Relaxed surfaces of Sr7Ta2O12 (R32)

Miller indices refer to the conventional cell with roughly a = 9.8 Å, c = 11.6 Å. A slab's termination, or an adsorbate's site, needn't be the most stable one. Unless it was free, the lattice is the bulk crystal's, which may come from another functional.

A (10-10) slab (36 O, 21 Sr and 6 Ta atoms), relaxed in RPBE with the first 29 atoms held:
63
Lattice="9.9981 0 0 0 12.0139 0 0 0 23.8346" pbc="T T F"
O 9.381 8.115 10.324
O 6.062 10.191 10.324
O 0.588 2.182 10.35
O 3.928 4.111 10.362
O 5.587 1.823 10.598
O 1.063 5.827 10.624
O 4.382 7.903 10.624
O 8.927 11.908 10.586
O 8.347 5.827 11.643
O 1.688 11.908 11.656
Sr 6.762 8.009 11.751
Ta 0 0.85 11.917
Sr 3.307 2.002 11.873
Sr 0 4.005 11.917
Sr 6.473 4.005 11.917
Ta 0 7.16 11.917
Sr 3.384 10.012 11.917
Sr 3.307 6.007 11.962
Sr 6.762 0 12.084
O 8.347 2.182 12.192
O 1.688 8.115 12.179
O 4.382 0.106 13.211
O 1.063 2.182 13.21
O 5.587 6.187 13.236
O 8.927 8.115 13.248
O 3.928 3.899 13.472
O 0.588 5.827 13.485
O 6.062 9.832 13.511
O 9.381 11.908 13.51
O 6.166 1.956 7.886
O 3.736 7.692 7.874
O 0.423 10.271 8.108
O 9.547 4.306 8.158
O 6.623 8.137 8.524
Sr 5.157 11.95 8.623
O 3.467 1.919 8.651
Sr 1.55 8.378 8.763
Sr 8.409 2.447 8.868
Sr 1.717 4.056 8.936
Sr 8.198 6.032 8.993
Ta 4.84 8.652 9
Sr 1.552 0.024 9.061
O 3.536 10.225 9.065
Ta 5.105 2.968 9.179
Sr 8.365 9.96 9.165
O 6.588 4.223 9.409
O 6.588 3.786 14.426
Ta 5.105 5.041 14.655
Sr 8.365 10.063 14.67
Sr 8.198 1.977 14.842
Sr 1.552 7.985 14.773
O 3.536 9.798 14.769
Ta 4.84 11.371 14.835
Sr 1.717 3.953 14.898
Sr 8.409 5.563 14.966
Sr 1.55 11.645 15.072
O 3.467 6.09 15.184
Sr 5.157 8.073 15.212
O 6.623 11.886 15.311
O 9.547 3.703 15.676
O 0.423 9.753 15.727
O 6.166 6.054 15.949
O 3.736 0.317 15.961

A (10-10) slab with C added as an adsorbate (1 C, 36 O, 21 Sr and 6 Ta atoms, net moment 2 μB), relaxed in RPBE with the first 38 atoms held:
64
Lattice="9.9981 0 0 0 12.0139 0 0 0 23.8346" pbc="T T F"
O 6.166 1.956 6.636
O 3.736 7.692 6.624
O 9.547 4.306 6.908
O 0.423 10.271 6.858
O 6.623 8.137 7.274
O 3.467 1.919 7.401
Sr 5.157 11.95 7.373
Sr 1.55 8.378 7.513
Sr 8.409 2.447 7.618
Sr 1.717 4.056 7.686
Sr 8.198 6.032 7.743
Ta 4.84 8.652 7.75
Sr 1.552 0.024 7.811
O 3.536 10.225 7.815
Ta 5.105 2.968 7.929
Sr 8.365 9.96 7.915
O 6.588 4.223 8.159
O 0.588 2.182 9.1
O 3.928 4.111 9.112
O 9.381 8.115 9.074
O 6.062 10.191 9.074
O 5.587 1.823 9.348
O 8.927 11.908 9.336
O 1.063 5.827 9.374
O 4.382 7.903 9.374
O 8.347 5.827 10.393
O 1.688 11.908 10.406
Sr 6.762 8.009 10.501
Sr 3.307 2.002 10.623
Ta 0 0.85 10.667
Sr 0 4.005 10.667
Sr 6.473 4.005 10.667
Sr 3.307 6.007 10.712
Ta 0 7.16 10.667
Sr 3.384 10.012 10.667
Sr 6.762 0 10.834
O 8.347 2.182 10.942
O 1.688 8.115 10.929
O 4.495 11.891 11.742
O 1.168 2.159 11.948
O 5.5 6.441 11.851
O 8.829 8.187 11.912
O 0.689 5.893 12.243
O 4.015 4.084 12.333
O 9.434 11.911 12.281
O 6.69 4.119 13.162
O 3.379 9.887 13.173
O 6.664 0.049 13.34
Ta 5.204 5.363 13.355
Sr 1.77 7.929 13.411
Sr 8.189 2.152 13.52
Sr 1.65 11.757 13.49
Ta 4.878 11.263 13.595
Sr 1.796 4.025 13.698
Sr 8.225 10.005 13.662
Sr 8.595 5.854 14.009
O 3.532 6.197 14.154
O 9.619 3.797 14.44
O 5.855 9.752 14.41
O 3.81 0.307 14.655
O 6.227 6.302 14.744
O 0.507 9.841 14.722
C 0.008 8.713 15.251
Sr 4.807 7.963 15.414

A (10-10) slab with C added as an adsorbate (1 C, 36 O, 21 Sr and 6 Ta atoms, net moment 2 μB), relaxed in RPBE with the first 38 atoms held:
64
Lattice="9.9981 0 0 0 12.0139 0 0 0 23.8346" pbc="T T F"
O 6.166 1.956 6.636
O 3.736 7.692 6.624
O 9.547 4.306 6.908
O 0.423 10.271 6.858
O 6.623 8.137 7.274
O 3.467 1.919 7.401
Sr 5.157 11.95 7.373
Sr 1.55 8.378 7.513
Sr 8.409 2.447 7.618
Sr 1.717 4.056 7.686
Sr 8.198 6.032 7.743
Ta 4.84 8.652 7.75
Sr 1.552 0.024 7.811
O 3.536 10.225 7.815
Ta 5.105 2.968 7.929
Sr 8.365 9.96 7.915
O 6.588 4.223 8.159
O 0.588 2.182 9.1
O 3.928 4.111 9.112
O 9.381 8.115 9.074
O 6.062 10.191 9.074
O 5.587 1.823 9.348
O 8.927 11.908 9.336
O 1.063 5.827 9.374
O 4.382 7.903 9.374
O 8.347 5.827 10.393
O 1.688 11.908 10.406
Sr 6.762 8.009 10.501
Sr 3.307 2.002 10.623
Ta 0 0.85 10.667
Sr 0 4.005 10.667
Sr 6.473 4.005 10.667
Sr 3.307 6.007 10.712
Ta 0 7.16 10.667
Sr 3.384 10.012 10.667
Sr 6.762 0 10.834
O 8.347 2.182 10.942
O 1.688 8.115 10.929
O 5.515 6.384 11.794
O 4.508 11.8 11.767
O 1.177 2.263 11.901
O 8.856 8.088 12.019
O 4.112 4.03 12.311
O 0.675 5.856 12.28
O 9.412 12.001 12.296
O 6.781 4.128 13.193
O 3.865 9.5 13.196
O 6.678 0.064 13.276
Ta 5.247 5.37 13.349
Sr 1.71 8.253 13.417
Sr 8.104 1.986 13.476
Sr 1.991 4.034 13.628
Ta 4.938 11.181 13.628
Sr 8.53 5.812 13.664
Sr 8.41 10.132 13.699
Sr 1.396 0.184 14.116
O 3.601 6.063 14.195
O 0.586 9.962 14.486
O 6.354 6.458 14.552
O 3.808 0.17 14.668
O 9.672 3.753 14.735
O 6.073 9.972 14.719
C 0.216 2.597 15.111
Sr 4.843 8.126 15.199

A (10-10) slab (36 O, 21 Sr and 6 Ta atoms), relaxed in RPBE with the first 38 atoms held:
63
Lattice="9.9981 0 0 0 12.0139 0 0 0 23.8346" pbc="T T F"
O 6.166 1.956 6.636
O 3.736 7.692 6.624
O 9.547 4.306 6.908
O 0.423 10.271 6.858
O 6.623 8.137 7.274
O 3.467 1.919 7.401
Sr 5.157 11.95 7.373
Sr 1.55 8.378 7.513
Sr 8.409 2.447 7.618
Sr 1.717 4.056 7.686
Sr 8.198 6.032 7.743
Ta 4.84 8.652 7.75
Sr 1.552 0.024 7.811
O 3.536 10.225 7.815
Ta 5.105 2.968 7.929
Sr 8.365 9.96 7.915
O 6.588 4.223 8.159
O 0.588 2.182 9.1
O 3.928 4.111 9.112
O 9.381 8.115 9.074
O 6.062 10.191 9.074
O 5.587 1.823 9.348
O 8.927 11.908 9.336
O 1.063 5.827 9.374
O 4.382 7.903 9.374
O 8.347 5.827 10.393
O 1.688 11.908 10.406
Sr 6.762 8.009 10.501
Sr 3.307 2.002 10.623
Ta 0 0.85 10.667
Sr 0 4.005 10.667
Sr 6.473 4.005 10.667
Sr 3.307 6.007 10.712
Ta 0 7.16 10.667
Sr 3.384 10.012 10.667
Sr 6.762 0 10.834
O 8.347 2.182 10.942
O 1.688 8.115 10.929
O 5.493 6.408 11.841
O 4.492 11.835 11.788
O 1.163 2.197 11.914
O 8.833 8.136 11.958
O 0.667 5.896 12.239
O 4.004 4.056 12.297
O 9.45 11.955 12.29
O 6.656 4.081 13.166
O 3.667 9.667 13.234
O 6.711 0.087 13.298
Ta 5.16 5.341 13.353
Sr 1.707 8.028 13.415
Sr 8.213 2.104 13.506
Sr 8.424 10.079 13.644
Ta 4.989 11.222 13.642
Sr 1.696 11.673 13.57
Sr 1.79 4.025 13.668
Sr 8.475 5.727 13.739
O 3.49 6.125 14.149
O 9.6 3.817 14.401
O 0.591 9.809 14.428
O 6.069 9.867 14.587
O 3.886 0.209 14.714
O 6.219 6.345 14.661
Sr 4.771 8.094 15.192
